Relaxed structures from a DFT study of CHNH2 adsorbed on Ir(111) precovered with 9.7 F per nm²

They can include metastable forms and reference structures, such as a clean host or a free molecule. Learned potentials proposed many of the starting structures, and made any amorphous part.

A slab (CF10H3Ir96N), relaxed in rev-vdW-DF2 with the first 64 atoms held:
111
Lattice="10.9144 0 0 -5.4572 9.4522 0 0 0 27.5" pbc="T T F"
Ir 1.364 0.788 6
Ir 4.093 0.788 6
Ir 6.822 0.788 6
Ir 9.55 0.788 6
Ir 0 3.151 6
Ir 2.729 3.151 6
Ir 5.457 3.151 6
Ir 8.186 3.151 6
Ir -1.364 5.514 6
Ir 1.364 5.514 6
Ir 4.093 5.514 6
Ir 6.822 5.514 6
Ir -2.729 7.877 6
Ir 0 7.877 6
Ir 2.729 7.877 6
Ir 5.457 7.877 6
Ir 0 0 8.228
Ir 2.729 0 8.228
Ir 5.457 0 8.228
Ir 8.186 0 8.228
Ir -1.364 2.363 8.228
Ir 1.364 2.363 8.228
Ir 4.093 2.363 8.228
Ir 6.822 2.363 8.228
Ir -2.729 4.726 8.228
Ir 0 4.726 8.228
Ir 2.729 4.726 8.228
Ir 5.457 4.726 8.228
Ir -4.093 7.089 8.228
Ir -1.364 7.089 8.228
Ir 1.364 7.089 8.228
Ir 4.093 7.089 8.228
Ir 0 1.575 10.456
Ir 2.729 1.575 10.456
Ir 5.457 1.575 10.456
Ir 8.186 1.575 10.456
Ir -1.364 3.938 10.456
Ir 1.364 3.938 10.456
Ir 4.093 3.938 10.456
Ir 6.822 3.938 10.456
Ir -2.729 6.301 10.456
Ir 0 6.301 10.456
Ir 2.729 6.301 10.456
Ir 5.457 6.301 10.456
Ir -4.093 8.665 10.456
Ir -1.364 8.665 10.456
Ir 1.364 8.665 10.456
Ir 4.093 8.665 10.456
Ir 1.364 0.788 12.684
Ir 4.093 0.788 12.684
Ir 6.822 0.788 12.684
Ir 9.55 0.788 12.684
Ir 0 3.151 12.684
Ir 2.729 3.151 12.684
Ir 5.457 3.151 12.684
Ir 8.186 3.151 12.684
Ir -1.364 5.514 12.684
Ir 1.364 5.514 12.684
Ir 4.093 5.514 12.684
Ir 6.822 5.514 12.684
Ir -2.729 7.877 12.684
Ir 0 7.877 12.684
Ir 2.729 7.877 12.684
Ir 5.457 7.877 12.684
Ir 1.349 2.369 14.937
Ir 4.097 2.365 14.898
Ir 6.844 2.362 14.931
Ir 0.003 4.711 14.93
Ir 2.732 4.725 14.949
Ir 5.467 4.701 14.923
Ir 8.19 4.707 14.93
Ir -4.09 7.104 14.887
Ir -1.349 7.084 14.856
Ir 1.384 7.092 14.925
Ir 4.083 7.097 14.924
Ir -2.732 9.45 14.894
Ir 0.016 9.449 14.904
Ir 0.002 0.005 14.958
Ir 8.192 0.009 14.967
Ir 9.55 2.357 14.972
Ir 2.714 1.577 17.049
Ir -2.701 6.342 17.04
Ir -0.048 6.341 17.045
Ir 5.503 6.295 17.032
Ir 5.42 1.524 17.121
Ir 0.017 1.571 17.11
Ir 8.16 1.573 17.119
Ir 4.118 3.93 17.1
Ir 6.814 3.949 17.107
Ir -1.366 3.982 17.113
Ir 1.361 3.951 17.096
Ir 2.738 6.293 17.095
Ir -4.057 8.626 17.111
Ir 1.367 8.636 17.12
Ir 4.122 8.639 17.106
Ir -1.339 8.664 17.163
C 4.453 0.58 18.706
F 0.07 1.566 19.018
F 8.16 1.577 19.022
F 1.378 3.933 19.012
F 4.104 3.859 19.046
F -1.353 4.041 19.024
F 6.816 4.015 19.027
F 2.759 6.276 19.004
F 1.379 8.588 19.048
F 4.15 8.609 19.009
N 3.226 1.28 19.057
F -3.982 8.632 19.072
H 5.104 0.232 19.525
H 2.513 0.686 19.525
H 3.381 2.197 19.523

A slab (CF10H3Ir96N), relaxed in rev-vdW-DF2 with the first 64 atoms held:
111
Lattice="10.9144 0 0 -5.4572 9.4522 0 0 0 27.5" pbc="T T F"
Ir 1.364 0.788 6
Ir 4.093 0.788 6
Ir 6.822 0.788 6
Ir 9.55 0.788 6
Ir 0 3.151 6
Ir 2.729 3.151 6
Ir 5.457 3.151 6
Ir 8.186 3.151 6
Ir -1.364 5.514 6
Ir 1.364 5.514 6
Ir 4.093 5.514 6
Ir 6.822 5.514 6
Ir -2.729 7.877 6
Ir 0 7.877 6
Ir 2.729 7.877 6
Ir 5.457 7.877 6
Ir 0 0 8.228
Ir 2.729 0 8.228
Ir 5.457 0 8.228
Ir 8.186 0 8.228
Ir -1.364 2.363 8.228
Ir 1.364 2.363 8.228
Ir 4.093 2.363 8.228
Ir 6.822 2.363 8.228
Ir -2.729 4.726 8.228
Ir 0 4.726 8.228
Ir 2.729 4.726 8.228
Ir 5.457 4.726 8.228
Ir -4.093 7.089 8.228
Ir -1.364 7.089 8.228
Ir 1.364 7.089 8.228
Ir 4.093 7.089 8.228
Ir 0 1.575 10.456
Ir 2.729 1.575 10.456
Ir 5.457 1.575 10.456
Ir 8.186 1.575 10.456
Ir -1.364 3.938 10.456
Ir 1.364 3.938 10.456
Ir 4.093 3.938 10.456
Ir 6.822 3.938 10.456
Ir -2.729 6.301 10.456
Ir 0 6.301 10.456
Ir 2.729 6.301 10.456
Ir 5.457 6.301 10.456
Ir -4.093 8.665 10.456
Ir -1.364 8.665 10.456
Ir 1.364 8.665 10.456
Ir 4.093 8.665 10.456
Ir 1.364 0.788 12.684
Ir 4.093 0.788 12.684
Ir 6.822 0.788 12.684
Ir 9.55 0.788 12.684
Ir 0 3.151 12.684
Ir 2.729 3.151 12.684
Ir 5.457 3.151 12.684
Ir 8.186 3.151 12.684
Ir -1.364 5.514 12.684
Ir 1.364 5.514 12.684
Ir 4.093 5.514 12.684
Ir 6.822 5.514 12.684
Ir -2.729 7.877 12.684
Ir 0 7.877 12.684
Ir 2.729 7.877 12.684
Ir 5.457 7.877 12.684
Ir 0.007 0.016 14.891
Ir 2.755 0.011 14.932
Ir 5.454 0.004 14.928
Ir 8.185 0.013 14.895
Ir 0.009 4.708 14.939
Ir 2.735 4.712 14.927
Ir 5.461 4.695 14.929
Ir -4.071 7.077 14.893
Ir -1.363 7.09 14.929
Ir 1.373 7.092 14.861
Ir 4.097 7.08 14.856
Ir -1.359 2.363 14.96
Ir 1.377 2.359 14.961
Ir 4.101 2.362 14.976
Ir 6.829 2.353 14.965
Ir -2.72 4.715 14.953
Ir 5.427 6.34 17.047
Ir -4.119 8.633 17.045
Ir 4.133 8.63 17.028
Ir 0.01 1.528 17.11
Ir 2.731 1.548 17.115
Ir 5.489 1.534 17.116
Ir 8.199 1.519 17.11
Ir -1.352 3.94 17.104
Ir 1.379 3.948 17.1
Ir 4.094 3.986 17.115
Ir 6.817 3.951 17.105
Ir -2.751 6.319 17.095
Ir 0.001 6.296 17.06
Ir -1.357 8.647 17.099
Ir 1.408 8.608 17.122
Ir 2.752 6.345 17.156
C 1.786 7.324 18.716
F 0.017 1.448 19.022
F 8.216 1.449 19.023
F 2.724 1.516 19.016
F 5.486 1.531 19.018
F -1.325 3.977 19.014
F 1.374 4.008 19.041
F 4.106 4.008 19.028
F 6.815 3.963 19.005
F -2.768 6.354 19.023
F -1.304 8.601 19.046
N 0.56 6.607 19.056
H 0.716 5.69 19.522
H -0.156 7.196 19.528
H 2.376 7.704 19.565

A slab (CF10H3Ir96N), relaxed in rev-vdW-DF2 with the first 64 atoms held:
111
Lattice="10.9144 0 0 -5.4572 9.4522 0 0 0 27.5" pbc="T T F"
Ir 1.364 0.788 6
Ir 4.093 0.788 6
Ir 6.822 0.788 6
Ir 9.55 0.788 6
Ir 0 3.151 6
Ir 2.729 3.151 6
Ir 5.457 3.151 6
Ir 8.186 3.151 6
Ir -1.364 5.514 6
Ir 1.364 5.514 6
Ir 4.093 5.514 6
Ir 6.822 5.514 6
Ir -2.729 7.877 6
Ir 0 7.877 6
Ir 2.729 7.877 6
Ir 5.457 7.877 6
Ir 0 0 8.228
Ir 2.729 0 8.228
Ir 5.457 0 8.228
Ir 8.186 0 8.228
Ir -1.364 2.363 8.228
Ir 1.364 2.363 8.228
Ir 4.093 2.363 8.228
Ir 6.822 2.363 8.228
Ir -2.729 4.726 8.228
Ir 0 4.726 8.228
Ir 2.729 4.726 8.228
Ir 5.457 4.726 8.228
Ir -4.093 7.089 8.228
Ir -1.364 7.089 8.228
Ir 1.364 7.089 8.228
Ir 4.093 7.089 8.228
Ir 0 1.575 10.456
Ir 2.729 1.575 10.456
Ir 5.457 1.575 10.456
Ir 8.186 1.575 10.456
Ir -1.364 3.938 10.456
Ir 1.364 3.938 10.456
Ir 4.093 3.938 10.456
Ir 6.822 3.938 10.456
Ir -2.729 6.301 10.456
Ir 0 6.301 10.456
Ir 2.729 6.301 10.456
Ir 5.457 6.301 10.456
Ir -4.093 8.665 10.456
Ir -1.364 8.665 10.456
Ir 1.364 8.665 10.456
Ir 4.093 8.665 10.456
Ir 1.364 0.788 12.684
Ir 4.093 0.788 12.684
Ir 6.822 0.788 12.684
Ir 9.55 0.788 12.684
Ir 0 3.151 12.684
Ir 2.729 3.151 12.684
Ir 5.457 3.151 12.684
Ir 8.186 3.151 12.684
Ir -1.364 5.514 12.684
Ir 1.364 5.514 12.684
Ir 4.093 5.514 12.684
Ir 6.822 5.514 12.684
Ir -2.729 7.877 12.684
Ir 0 7.877 12.684
Ir 2.729 7.877 12.684
Ir 5.457 7.877 12.684
Ir 5.484 0.009 14.92
Ir 1.368 2.364 14.854
Ir 4.12 2.378 14.922
Ir 9.539 2.354 14.896
Ir 0.004 4.712 14.859
Ir 2.745 4.729 14.925
Ir 8.177 4.728 14.93
Ir -1.364 7.066 14.902
Ir 1.383 7.087 14.935
Ir -2.735 9.438 14.89
Ir 5.456 9.428 14.924
Ir 6.836 2.366 14.963
Ir 5.467 4.726 14.976
Ir -4.089 7.08 14.961
Ir 4.103 7.082 14.967
Ir 2.741 9.446 14.963
Ir 0.044 1.577 17.026
Ir 2.705 1.579 17.036
Ir -1.37 8.678 17.027
Ir 5.436 1.561 17.103
Ir 8.235 1.593 17.113
Ir -1.289 3.93 17.125
Ir 4.056 3.913 17.115
Ir 6.874 3.933 17.116
Ir -2.687 6.306 17.108
Ir -0.004 6.321 17.071
Ir 2.721 6.283 17.099
Ir 5.476 6.299 17.118
Ir -4.054 8.698 17.111
Ir 1.347 8.656 17.101
Ir 4.115 8.678 17.114
Ir 1.345 3.895 17.15
C 0.022 4.232 18.713
F 5.381 1.515 19.015
F 8.303 1.613 19.027
F 4.039 3.887 19.028
F 6.879 3.939 19.02
F 2.667 6.258 19.041
F 5.485 6.304 19.013
F 1.268 8.595 19.022
F 4.135 8.693 19.016
F -3.988 8.789 19.036
N 0.029 5.649 19.06
F -2.587 6.341 19.061
H -0.839 5.958 19.544
H 0.906 5.972 19.521
H -0.013 3.529 19.56

A slab (CF10H3Ir96N), relaxed in rev-vdW-DF2 with the first 64 atoms held:
111
Lattice="10.9144 0 0 -5.4572 9.4522 0 0 0 27.5" pbc="T T F"
Ir 1.364 0.788 6
Ir 4.093 0.788 6
Ir 6.822 0.788 6
Ir 9.55 0.788 6
Ir 0 3.151 6
Ir 2.729 3.151 6
Ir 5.457 3.151 6
Ir 8.186 3.151 6
Ir -1.364 5.514 6
Ir 1.364 5.514 6
Ir 4.093 5.514 6
Ir 6.822 5.514 6
Ir -2.729 7.877 6
Ir 0 7.877 6
Ir 2.729 7.877 6
Ir 5.457 7.877 6
Ir 0 0 8.228
Ir 2.729 0 8.228
Ir 5.457 0 8.228
Ir 8.186 0 8.228
Ir -1.364 2.363 8.228
Ir 1.364 2.363 8.228
Ir 4.093 2.363 8.228
Ir 6.822 2.363 8.228
Ir -2.729 4.726 8.228
Ir 0 4.726 8.228
Ir 2.729 4.726 8.228
Ir 5.457 4.726 8.228
Ir -4.093 7.089 8.228
Ir -1.364 7.089 8.228
Ir 1.364 7.089 8.228
Ir 4.093 7.089 8.228
Ir 0 1.575 10.456
Ir 2.729 1.575 10.456
Ir 5.457 1.575 10.456
Ir 8.186 1.575 10.456
Ir -1.364 3.938 10.456
Ir 1.364 3.938 10.456
Ir 4.093 3.938 10.456
Ir 6.822 3.938 10.456
Ir -2.729 6.301 10.456
Ir 0 6.301 10.456
Ir 2.729 6.301 10.456
Ir 5.457 6.301 10.456
Ir -4.093 8.665 10.456
Ir -1.364 8.665 10.456
Ir 1.364 8.665 10.456
Ir 4.093 8.665 10.456
Ir 1.364 0.788 12.684
Ir 4.093 0.788 12.684
Ir 6.822 0.788 12.684
Ir 9.55 0.788 12.684
Ir 0 3.151 12.684
Ir 2.729 3.151 12.684
Ir 5.457 3.151 12.684
Ir 8.186 3.151 12.684
Ir -1.364 5.514 12.684
Ir 1.364 5.514 12.684
Ir 4.093 5.514 12.684
Ir 6.822 5.514 12.684
Ir -2.729 7.877 12.684
Ir 0 7.877 12.684
Ir 2.729 7.877 12.684
Ir 5.457 7.877 12.684
Ir 2.717 0.005 14.925
Ir 5.478 0.009 14.922
Ir -1.359 2.361 14.863
Ir 1.387 2.36 14.887
Ir 6.811 2.379 14.925
Ir 0.01 4.713 14.859
Ir 2.748 4.727 14.929
Ir 8.179 4.728 14.926
Ir -1.37 7.072 14.905
Ir 1.377 7.083 14.933
Ir 2.734 9.427 14.928
Ir 5.456 9.429 14.924
Ir 4.094 2.365 14.955
Ir 5.463 4.727 14.976
Ir 4.102 7.081 14.968
Ir 6.823 7.081 14.961
Ir -0.016 1.58 17.027
Ir 8.236 1.599 17.044
Ir -1.356 8.658 17.033
Ir 2.705 1.578 17.103
Ir 5.475 1.562 17.1
Ir 1.318 3.931 17.123
Ir 4.064 3.929 17.112
Ir 6.884 3.915 17.112
Ir -2.696 6.3 17.105
Ir -0.013 6.32 17.07
Ir 2.717 6.288 17.102
Ir 5.468 6.299 17.119
Ir -4.077 8.68 17.103
Ir 1.358 8.668 17.102
Ir 4.09 8.699 17.114
Ir -1.315 3.901 17.16
C 0.03 4.235 18.716
F 5.477 1.533 19.009
F 2.65 1.589 19.024
F 4.07 3.931 19.015
F 6.906 3.895 19.028
F 2.661 6.263 19.043
F 5.473 6.303 19.013
F 1.279 8.607 19.029
F -4.065 8.696 19.014
F 4.088 8.768 19.027
N 0.017 5.652 19.062
F -2.595 6.335 19.059
H -0.856 5.954 19.541
H 0.889 5.981 19.524
H 0.06 3.532 19.564
